Relaxed surfaces of Bi5Ge2O12 (C2/m)

Miller indices refer to the conventional cell with roughly a = 12.7 Å, b = 6.1 Å, c = 7.4 Å, beta = 106.9°. A slab's termination, or an adsorbate's site, needn't be the most stable one. Unless it was free, the lattice is the bulk crystal's, which may come from another functional.

A (001) slab (10 Bi, 4 Ge and 24 O atoms), relaxed in RPBE with the first 19 atoms held:
38
Lattice="6.1112 0 0 -3.0556 6.38 0 0 0 27.4862" pbc="T T F"
O 0 5.721 10.573
O 3.056 5.692 10.594
Bi 3.056 1.729 10.695
O -1.433 3.533 11.327
O 1.433 3.533 11.327
Ge -1.6 5.353 11.835
Ge 1.6 5.353 11.835
O 1.623 0.793 12.343
O 4.488 0.793 12.343
Bi 0 2.597 12.974
O 0 4.984 13.097
O 3.056 5.014 13.075
Bi 3.056 0.609 14.39
O 1.558 2.639 14.944
O 4.553 2.639 14.944
Bi 3.056 4.325 15.415
O -1.558 6.011 15.886
O 1.558 6.011 15.886
Bi 0 1.662 16.44
Bi 3.056 2.804 7.302
O -1.689 4.544 7.834
O 1.689 4.544 7.834
Bi 3.056 6.18 8.398
O 1.61 1.832 8.629
O 4.501 1.832 8.629
Bi 0 3.664 9.205
O 3.056 3.58 17.556
O 0 3.709 17.654
Bi 0 6.082 17.854
O 1.404 1.467 18.437
O 4.707 1.467 18.437
Ge -1.559 3.38 19.01
Ge 1.559 3.38 19.01
O -1.514 5.268 19.257
O 1.514 5.268 19.257
Bi 0 0.492 19.919
O 0 2.987 20.121
O 3.056 3.073 20.068

A (001) slab with N added as an adsorbate (10 Bi, 4 Ge, 1 N and 24 O atoms), relaxed in RPBE with the first 29 atoms held:
39
Lattice="6.1112 0 0 -3.0556 6.38 0 0 0 27.4862" pbc="T T F"
O 0 2.987 6.115
O 3.056 3.073 6.168
Bi 0 0.492 6.317
O -1.514 5.268 6.979
O 1.514 5.268 6.979
Ge -1.559 3.38 7.226
Ge 1.559 3.38 7.226
O 1.404 1.467 7.799
O 4.707 1.467 7.799
Bi 0 6.082 8.382
O 0 3.709 8.582
O 3.056 3.58 8.68
Bi 0 1.662 9.797
O -1.558 6.011 10.351
O 1.558 6.011 10.351
Bi 3.056 4.325 10.822
O 1.558 2.639 11.293
O 4.553 2.639 11.293
Bi 3.056 0.609 11.847
O 0 4.984 13.14
O 3.056 5.014 13.161
Bi 0 2.597 13.262
O 1.623 0.793 13.894
O 4.488 0.793 13.894
Ge -1.6 5.353 14.401
Ge 1.6 5.353 14.401
O -1.433 3.533 14.909
O 1.433 3.533 14.909
Bi 3.056 1.729 15.541
O -0.089 5.723 15.726
O 3.037 5.685 15.678
Bi -0.108 3.672 16.896
O 4.862 1.658 17.339
Bi -2.791 6.262 17.823
O 1.831 1.905 17.863
O -1.908 4.156 18.205
Bi 3.536 2.187 19.066
N 1.272 6.071 19.215
O 1.156 5.308 20.173

A (001) slab with N added as an adsorbate (10 Bi, 4 Ge, 1 N and 24 O atoms), relaxed in RPBE with the first 29 atoms held:
39
Lattice="6.1112 0 0 -3.0556 6.38 0 0 0 27.4862" pbc="T T F"
O 0 2.987 6.115
O 3.056 3.073 6.168
Bi 0 0.492 6.317
O -1.514 5.268 6.979
O 1.514 5.268 6.979
Ge -1.559 3.38 7.226
Ge 1.559 3.38 7.226
O 1.404 1.467 7.799
O 4.707 1.467 7.799
Bi 0 6.082 8.382
O 0 3.709 8.582
O 3.056 3.58 8.68
Bi 0 1.662 9.797
O -1.558 6.011 10.351
O 1.558 6.011 10.351
Bi 3.056 4.325 10.822
O 1.558 2.639 11.293
O 4.553 2.639 11.293
Bi 3.056 0.609 11.847
O 0 4.984 13.14
O 3.056 5.014 13.161
Bi 0 2.597 13.262
O 1.623 0.793 13.894
O 4.488 0.793 13.894
Ge -1.6 5.353 14.401
Ge 1.6 5.353 14.401
O -1.433 3.533 14.909
O 1.433 3.533 14.909
Bi 3.056 1.729 15.541
O 0.005 5.713 15.733
O 3.077 5.687 15.68
Bi 0.155 3.73 16.98
O 4.715 1.449 17.504
O 1.772 2.024 17.651
Bi -2.841 6.024 17.935
O 1.607 4.732 18.365
O -1.764 4.183 18.51
N 4.507 1.38 18.792
Bi 2.801 2.877 19.322

A (001) slab with N added as an adsorbate (10 Bi, 4 Ge, 1 N and 24 O atoms), relaxed in RPBE with the first 26 atoms held:
39
Lattice="6.1112 0 0 -3.0556 6.38 0 0 0 27.4862" pbc="T T F"
Bi 3.056 2.804 6.052
O -1.689 4.544 6.584
O 1.689 4.544 6.584
Bi 3.056 6.18 7.148
O 1.61 1.832 7.379
O 4.501 1.832 7.379
Bi 0 3.664 7.955
O 0 5.721 9.323
O 3.056 5.692 9.344
Bi 3.056 1.729 9.445
O -1.433 3.533 10.077
O 1.433 3.533 10.077
Ge -1.6 5.353 10.585
Ge 1.6 5.353 10.585
O 1.623 0.793 11.093
O 4.488 0.793 11.093
Bi 0 2.597 11.724
O 0 4.984 11.847
O 3.056 5.014 11.825
Bi 3.056 0.609 13.14
O 1.558 2.639 13.694
O 4.553 2.639 13.694
Bi 3.056 4.325 14.165
O -1.558 6.011 14.636
O 1.558 6.011 14.636
Bi 0 1.662 15.19
Bi -0.308 5.835 16.647
O -0.963 3.682 16.724
O 2.209 3.001 17.068
O 0.82 0.042 17.444
Ge 3.912 2.983 17.782
O 4.339 1.272 17.868
Ge 1.505 3.512 18.735
O 0.894 5.154 18.685
Bi 5.822 0.336 19.178
O 3.281 3.685 19.329
O 0.527 2.363 19.592
N 3.548 0.092 22.293
O -0.661 6.353 22.296

A (001) slab (10 Bi, 4 Ge and 24 O atoms), relaxed in RPBE with the first 29 atoms held:
38
Lattice="6.1112 0 0 -3.0556 6.38 0 0 0 27.4862" pbc="T T F"
O 0 2.987 6.115
O 3.056 3.073 6.168
Bi 0 0.492 6.317
O -1.514 5.268 6.979
O 1.514 5.268 6.979
Ge -1.559 3.38 7.226
Ge 1.559 3.38 7.226
O 1.404 1.467 7.799
O 4.707 1.467 7.799
Bi 0 6.082 8.382
O 0 3.709 8.582
O 3.056 3.58 8.68
Bi 0 1.662 9.797
O -1.558 6.011 10.351
O 1.558 6.011 10.351
Bi 3.056 4.325 10.822
O 1.558 2.639 11.293
O 4.553 2.639 11.293
Bi 3.056 0.609 11.847
O 0 4.984 13.14
O 3.056 5.014 13.161
Bi 0 2.597 13.262
O 1.623 0.793 13.894
O 4.488 0.793 13.894
Ge -1.6 5.353 14.401
Ge 1.6 5.353 14.401
O -1.433 3.533 14.909
O 1.433 3.533 14.909
Bi 3.056 1.729 15.541
O 0 5.732 15.689
O 3.055 5.711 15.673
Bi 0.001 3.674 17.041
O 1.614 1.842 17.608
O 4.504 1.838 17.609
Bi 3.053 6.191 17.858
O -1.686 4.548 18.407
O 1.684 4.55 18.415
Bi 3.058 2.814 18.936

A (001) slab with H added as an adsorbate (10 Bi, 4 Ge, 1 H and 24 O atoms), relaxed in RPBE with the first 26 atoms held:
39
Lattice="6.1112 0 0 -3.0556 6.38 0 0 0 27.4862" pbc="T T F"
Bi 3.056 2.804 6.052
O -1.689 4.544 6.584
O 1.689 4.544 6.584
Bi 3.056 6.18 7.148
O 1.61 1.832 7.379
O 4.501 1.832 7.379
Bi 0 3.664 7.955
O 0 5.721 9.323
O 3.056 5.692 9.344
Bi 3.056 1.729 9.445
O -1.433 3.533 10.077
O 1.433 3.533 10.077
Ge -1.6 5.353 10.585
Ge 1.6 5.353 10.585
O 1.623 0.793 11.093
O 4.488 0.793 11.093
Bi 0 2.597 11.724
O 0 4.984 11.847
O 3.056 5.014 11.825
Bi 3.056 0.609 13.14
O 1.558 2.639 13.694
O 4.553 2.639 13.694
Bi 3.056 4.325 14.165
O -1.558 6.011 14.636
O 1.558 6.011 14.636
Bi 0 1.662 15.19
O 3.056 3.48 16.414
O 0 3.657 16.566
Bi 0 6.06 16.636
O 1.376 1.449 17.379
O 4.735 1.449 17.379
Ge 1.647 3.313 17.776
Ge 4.465 3.313 17.776
O -1.527 5.195 18.096
O 1.527 5.195 18.096
Bi 0 0.3 18.759
O 3.056 3.061 18.967
O 0 3.045 19.1
H 0 3.748 19.771

A (11-1) slab (15 Bi, 6 Ge and 36 O atoms, net moment 1 μB), relaxed in r2SCAN with the first 19 atoms held:
57
Lattice="6.9052 0 0 2.7327 8.4788 0 0 0 26.6627" pbc="T T F"
Bi 6.699 7.468 11.745
O 3.48 1.505 11.837
O 3.75 4.723 11.843
O 8.13 5.724 11.816
Ge 2.912 6.408 12.149
Bi 0.957 1.21 12.53
O 8.864 8.153 12.539
O 6.433 2.925 12.604
O 4.475 7.231 12.696
Bi 4.321 2.938 13.331
O 6.899 7.123 13.966
O 2.208 2.95 14.059
Bi 7.684 4.665 14.133
O 2.51 6.201 14.124
Ge 8.463 7.946 14.514
O 0.512 0.151 14.846
O 4.892 1.152 14.82
O 5.162 4.37 14.825
Bi 4.675 6.886 14.918
O 4.198 3.225 6.885
Bi 2.573 4.768 7.227
O 6.268 1.539 7.631
O 8.749 6.828 7.593
Ge 5.609 3.134 7.865
O 6.987 4.252 8.006
Bi 6.25 6.818 8.085
O 4.299 5.612 8.177
O 4.83 8.447 8.387
Bi 9.573 8.354 8.83
O 2.52 4.218 9.338
O 7.328 8.277 9.523
Bi 3.151 1.613 9.601
O 5.059 3.375 9.64
Ge 4.116 5.068 9.958
O 5.883 5.837 10.123
O 0.946 1.53 10.316
Bi 7.304 4.012 10.366
O 3.274 6.701 10.384
Bi 1.338 1.863 16.297
O 7.695 4.345 16.347
O 8.101 7.653 16.279
O 2.758 0.038 16.539
Ge 4.525 0.807 16.705
O 3.583 2.5 17.022
Bi 5.49 4.262 17.062
O 4.046 6.077 17.139
O 6.122 1.657 17.324
Bi 8.707 6 17.833
O 6.544 5.908 18.276
O 4.343 0.263 18.486
Bi 5.124 7.536 18.578
O 1.655 1.623 18.657
Ge 3.033 2.741 18.798
O 2.374 4.337 19.032
O 2.626 7.526 19.07
Bi 6.068 1.107 19.436
O 4.444 2.65 19.777

A (100) slab (10 Bi, 4 Ge and 24 O atoms, net moment 1.4 μB), relaxed in r2SCAN with the first 12 atoms held:
38
Lattice="5.9741 0 0 0 7.3219 0 0 0 25.2242" pbc="T T F"
O 1.517 5.843 11.274
O 4.457 5.843 11.274
O 1.423 2.216 11.435
O 4.552 2.216 11.435
Bi 0 0.083 11.769
Bi 0 3.891 11.951
Bi 2.987 1.933 13.273
Bi 2.987 5.741 13.455
O 1.565 3.608 13.789
O 4.41 3.608 13.789
O 1.47 7.303 13.951
O 4.504 7.303 13.951
Bi 0 0.436 7.452
Bi 0 4.228 7.56
O 1.39 2.123 7.799
O 4.584 2.123 7.799
O 1.379 5.857 8.057
O 4.595 5.857 8.057
O 0 0.837 9.595
Ge 1.605 2.179 9.592
Ge 4.369 2.179 9.592
O 0 3.495 9.596
O 2.987 3.461 9.578
Bi 2.987 5.843 9.573
O 2.987 0.897 9.688
O 0 4.928 15.536
O 2.987 2.33 15.629
O 0 2.363 15.646
Ge 1.382 3.645 15.632
Ge 4.592 3.645 15.632
O 2.987 4.987 15.629
Bi 0 7.303 15.651
O 1.608 7.289 17.167
O 4.366 7.289 17.167
O 1.597 3.701 17.425
O 4.377 3.701 17.425
Bi 2.987 1.596 17.664
Bi 2.987 5.388 17.773

A (11-2) slab (20 Bi, 8 Ge and 48 O atoms), relaxed in r2SCAN with the first 36 atoms held:
76
Lattice="6.9052 0 0 0.1483 12.2767 0 0 0 25.9677" pbc="T T F"
O 4.166 0.633 10.476
O 0.895 6.902 10.562
Ge 5.73 1.6 10.683
O 0.512 2.358 10.74
O 3.849 8.505 10.753
O 6.831 12.11 10.962
Bi 5.278 6.883 11.315
Bi 1.943 0.762 11.448
Bi 1.382 4.529 11.401
Bi 1.736 8.784 11.425
Bi 5.1 10.685 11.535
O 3.547 5.457 11.888
O 2.813 2.933 12.11
O 6.529 9.063 12.097
Ge 4.5 3.691 12.167
O 2.578 10.666 12.287
O 6.063 4.659 12.373
O 5.338 2.012 12.502
O 2.307 7.671 13.466
O 1.582 5.025 13.594
O 5.216 11.294 13.68
Ge 3.146 5.992 13.801
O 1.116 0.62 13.871
O 4.833 6.75 13.858
O 4.099 4.226 14.08
Bi 2.694 11.275 14.433
Bi 5.909 0.899 14.543
Bi 5.703 8.921 14.519
Bi 6.263 5.154 14.566
Bi 2.367 2.8 14.653
O 0.963 9.849 15.006
O 3.796 1.178 15.215
O 0.228 7.325 15.228
Ge 1.915 8.083 15.285
O 6.75 2.781 15.405
O 3.479 9.051 15.491
O 6.959 8.379 7.517
O 3.1 10.158 7.483
O 0.575 11.03 7.475
O 3.514 2.3 7.824
O 6.383 3.955 7.817
Ge 1.463 9.47 7.89
Bi 3.852 0.224 8.28
Bi 1.03 2.593 8.258
O 2.418 7.862 8.267
Bi 4.491 8.721 8.337
Bi 4.36 4.187 8.405
Bi 0.653 6.453 8.374
O 6.089 1.011 8.835
Ge 0.235 11.612 9.122
O 2.021 4.256 9.218
O 5.39 6.391 9.215
O 1.768 0.287 9.293
O 5.457 10.661 9.259
O 1.2 9.961 9.672
O 4.904 3.289 10.358
O 2.741 6.394 15.61
O 6.594 11.999 16.296
O 5.878 9.396 16.675
O 2.337 11.298 16.709
O 2.256 3.292 16.753
O 5.624 5.427 16.75
Ge 0.653 10.348 16.845
O 1.556 8.673 17.133
Bi 3.155 0.963 17.631
Bi 0.088 3.23 17.593
Bi 3.285 5.496 17.562
O 5.227 1.821 17.701
Bi 6.615 7.09 17.71
Bi 3.793 9.46 17.688
Ge 6.183 0.213 18.077
O 4.132 7.384 18.144
O 1.262 5.728 18.151
O 0.686 1.304 18.451
O 0.314 10.93 18.493
O 4.694 11.802 18.485

A (001) slab (10 Bi, 4 Ge and 24 O atoms), relaxed in r2SCAN with the first 16 atoms held:
38
Lattice="5.9741 0 0 -2.9871 6.2256 0 0 0 27.381" pbc="T T F"
O -1.423 3.542 11.402
O 1.423 3.542 11.402
Ge -1.565 5.345 11.794
Ge 1.565 5.345 11.794
O 1.565 0.922 12.186
O 4.41 0.922 12.186
Bi 0 2.638 12.903
O 0 5.039 13.044
O 2.987 5.097 13.039
Bi 2.987 0.733 14.337
O 1.517 2.826 14.961
O 4.457 2.826 14.961
Bi 2.987 4.464 15.347
O -1.517 6.102 15.734
O 1.517 6.102 15.734
Bi 0 1.969 16.358
Bi 2.987 2.791 7.285
O -1.64 4.477 7.87
O 1.64 4.477 7.87
Bi 2.987 6.163 8.396
O 1.559 1.828 8.569
O 4.415 1.828 8.569
Bi 0 3.667 9.165
O 2.987 5.609 10.525
O 0 5.663 10.527
Bi 2.987 1.851 10.676
O 2.987 3.838 17.415
O 0 3.938 17.532
Bi 2.987 0.119 17.749
O 1.373 1.792 18.364
O 4.601 1.792 18.364
Ge -1.506 3.647 18.885
Ge 1.506 3.647 18.885
O -1.493 5.498 19.076
O 1.493 5.498 19.076
Bi 0 0.807 19.812
O 2.987 3.38 19.898
O 0 3.31 19.977

A (310) slab (20 Bi, 8 Ge and 48 O atoms), relaxed in r2SCAN with the first 30 atoms held:
76
Lattice="7.3219 0 0 1.4978 10.8083 0 0 0 27.8139" pbc="T T F"
O 3.714 2.328 11.583
O 7.341 2.159 11.663
Bi 5.389 3.796 11.95
Bi 1.581 3.695 12.101
Bi 0 0 12.237
O 2.393 0.033 12.188
O 6.426 10.775 12.286
Bi 7.239 7.114 12.373
Bi 3.431 7.012 12.524
O 1.479 8.649 12.81
O 5.105 8.48 12.891
Ge 3.661 1.179 13.032
O 3.714 4.687 13.173
O 7.341 4.675 13.36
O 2.374 2.479 13.904
O 4.948 2.474 13.91
O 7.303 0.278 14.454
O 3.608 0.266 14.641
Ge 3.661 3.774 14.782
O 3.714 7.281 14.923
O 7.341 7.113 15.004
Bi 5.389 8.75 15.29
Bi 1.581 8.648 15.441
O 2.393 4.986 15.528
O 4.928 4.92 15.626
Bi 7.322 4.953 15.577
Bi 5.741 1.259 15.713
Bi 1.933 1.157 15.864
O 3.608 2.625 16.231
O 7.303 2.794 16.151
O 6.52 3.943 7.333
O 8.448 8.58 7.831
O 5.18 0.756 7.93
O 1.703 0.996 8.178
O 5.443 8.341 8.197
Ge 5.585 4.851 8.461
Bi 2.975 9.62 8.547
O 4.23 6.013 8.596
Bi 6.95 9.669 8.717
Bi 7.272 2.275 8.831
Bi 1.542 5.834 8.942
Bi 3.568 1.794 9.131
O 6.686 6.078 9.188
O 1.465 3.756 9.385
O 5.244 3.566 9.625
Ge 5.201 7.265 9.693
O 8.659 10.4 9.763
O 5.241 10.582 9.865
O 3.881 8.43 10.484
O 6.485 8.475 10.601
O 1.581 6.22 10.995
O 5.054 6.206 11.204
Ge 5.143 9.678 11.495
Ge 3.677 6.084 16.319
O 3.765 9.556 16.61
O 7.239 9.541 16.819
O 2.335 7.286 17.213
O 4.939 7.331 17.33
O 3.579 5.179 17.949
O 7.482 5.361 18.051
Ge 3.619 8.496 18.121
O 2.078 1.387 18.189
O 5.857 1.197 18.429
O 2.134 9.684 18.626
Bi 3.753 3.159 18.682
Bi 7.278 9.927 18.872
Bi 7.372 2.679 18.983
Bi 1.869 6.093 19.097
O 4.59 9.748 19.218
Bi 5.845 6.141 19.267
Ge 1.737 0.103 19.353
O 5.619 3.957 19.636
O 3.377 7.42 19.617
O 2.142 4.197 19.884
O 7.694 7.181 19.983
O 0.802 1.01 20.481

A (31-2) slab (20 Bi, 8 Ge and 48 O atoms), relaxed in r2SCAN with the first 28 atoms held:
76
Lattice="8.9083 0 0 -0.115 10.911 0 0 0 25.9324" pbc="T T F"
Ge 8.041 3.227 10.959
O 6.672 1.753 11.201
O 3.485 1.08 11.435
O 7.827 6.706 11.374
Bi 4.006 9.855 11.607
O 0.301 2.094 11.839
O 4.643 7.72 11.778
O 1.455 7.047 12.012
Ge 0.087 5.573 12.254
O 7.649 4.25 12.519
Bi 3.449 5.973 12.491
Bi 7.988 0.396 12.689
O 8.781 9.053 12.669
O 4.503 3.583 12.816
O 5.628 10.145 13.116
Bi 2.258 2.42 13.243
O 1.35 4.675 13.264
Bi 6.682 7.755 13.442
O 2.482 9.478 13.413
Ge 1.136 8.155 13.679
O 8.676 6.68 13.92
O 1.036 0.723 14.093
O 5.489 6.007 14.155
Bi 6.125 3.872 14.326
O 6.761 1.737 14.497
O 2.304 7.021 14.559
O 3.574 1.064 14.731
Ge 2.09 10.501 14.973
Bi 4.153 1.23 7.354
O 4.669 10.015 7.432
O 2.379 0.095 7.868
Bi 2.834 8.781 8.029
O 7.175 10.544 8.184
Ge 5.916 9.31 8.606
O 4.686 7.864 8.672
O 5.64 1.651 8.839
O 3.008 2.507 8.804
O 1.422 7.045 8.968
Bi 1.831 5.024 9.067
O 7.137 7.995 9.079
O 8.415 2.194 9.331
Ge 7.178 0.827 9.535
Bi 1.659 1.031 9.729
Bi 5.944 6.446 10.026
O 6.658 4.171 10.112
O 2.519 9.487 10.122
O 5.515 10.14 10.161
O 3.44 5.211 10.384
Bi 0.155 8.403 10.435
Bi 4.811 2.89 10.556
O 8.179 10.684 10.598
O 0.464 4.581 10.69
O 0.758 9.146 15.242
O 1.952 3.043 15.334
Bi 5.32 10.837 15.376
Bi 1.068 5.325 15.497
O 6.691 8.517 15.548
O 4.616 3.588 15.772
O 7.612 4.241 15.81
O 3.473 9.557 15.82
Bi 4.187 7.282 15.907
Bi 8.587 1.785 16.203
Ge 3.068 1.989 16.397
O 1.831 0.622 16.601
O 2.994 5.732 16.853
Bi 8.3 8.704 16.866
O 8.709 6.682 16.965
O 7.238 0.31 17.129
O 4.606 1.166 17.093
Ge 4.215 4.418 17.326
O 5.445 5.863 17.261
O 2.956 3.184 17.748
Bi 7.297 4.947 17.903
O 7.867 2.722 18.064
O 5.462 3.713 18.5
Bi 6.093 1.586 18.578

A (510) slab (25 Bi, 10 Ge and 60 O atoms, net moment 0.6 μB), relaxed in r2SCAN with the first 31 atoms held:
95
Lattice="7.3219 0 0 1.4978 16.1115 0 0 0 25.668" pbc="T T F"
Ge 3.661 1.318 11.127
Bi 7.239 12.525 11.492
O 1.479 14.118 11.602
O 2.374 2.77 11.71
O 4.948 2.768 11.717
O 3.714 7.68 11.711
Bi 3.431 12.457 11.661
O 5.105 13.97 11.716
O 7.341 7.532 11.825
Bi 5.389 9.192 11.766
Bi 1.581 9.124 11.935
Ge 3.661 4.22 12.301
O 7.303 0.731 12.705
Bi 7.322 5.538 12.834
O 2.393 5.56 12.779
O 3.714 10.317 12.778
O 3.608 0.759 12.89
O 4.928 5.516 12.889
O 7.341 10.345 12.963
Ge 3.661 6.856 13.367
Bi 5.741 1.952 13.733
O 7.303 3.544 13.843
Bi 1.933 1.884 13.902
O 3.608 3.396 13.957
O 2.374 8.309 13.951
O 4.948 8.306 13.958
O 3.714 13.218 13.952
Bi 5.389 14.731 14.007
O 7.341 13.07 14.066
Bi 1.581 14.662 14.176
Ge 3.661 9.758 14.541
O 5.338 12.777 7.231
O 6.552 8.245 7.326
Bi 6.912 14.293 7.421
O 1.625 12.562 7.499
Bi 3.077 14.124 7.526
O 4.229 10.539 8.1
Ge 5.61 9.391 8.195
O 5.309 15.385 8.314
O 5.511 5.121 8.431
Bi 1.627 10.618 8.361
O 1.458 15.139 8.481
O 6.7 10.768 8.611
O 1.635 5.537 8.711
Ge 5.244 12.015 8.842
Bi 7.223 6.816 9.134
O 6.975 2.269 9.274
O 3.877 13.395 9.408
O 3.869 2.192 9.471
Bi 3.386 6.784 9.482
O 6.521 13.427 9.481
Bi 1.522 3.505 9.618
O 1.698 8.185 9.555
O 5.175 8.443 9.614
Bi 5.437 3.563 9.687
Ge 5.196 14.877 10.058
O 1.592 11.259 10.38
O 2.435 0.069 10.51
O 3.728 4.769 10.559
O 5.072 11.388 10.572
Bi 8.76 16.098 10.563
O 7.191 4.561 10.723
O 6.453 16.091 10.734
O 7.452 6.515 14.945
O 2.366 11.096 14.934
O 3.594 6.307 15.109
Bi 7.382 11.09 15.105
O 3.748 15.799 15.096
O 4.887 11.007 15.158
O 7.228 15.928 15.288
Ge 3.624 12.31 15.61
Bi 1.885 7.513 15.981
O 2.147 2.633 16.054
O 5.624 2.891 16.113
Bi 5.8 7.571 16.05
Bi 3.936 4.293 16.186
O 3.453 8.884 16.197
O 2.299 13.761 16.187
O 4.943 13.793 16.26
O 7.669 8.807 16.394
Bi 7.421 4.26 16.534
Ge 3.575 15.173 16.826
O 5.687 5.539 16.957
O 0.622 0.308 17.057
O 1.81 5.955 17.237
O 7.361 12.048 17.187
Bi 5.695 0.458 17.307
O 3.51 11.802 17.354
Ge 1.712 1.685 17.473
O 3.093 0.537 17.568
Bi 5.742 13.064 18.142
Bi 1.907 12.895 18.247
O 7.195 14.626 18.169
O 0.77 2.831 18.342
O 3.482 14.41 18.437
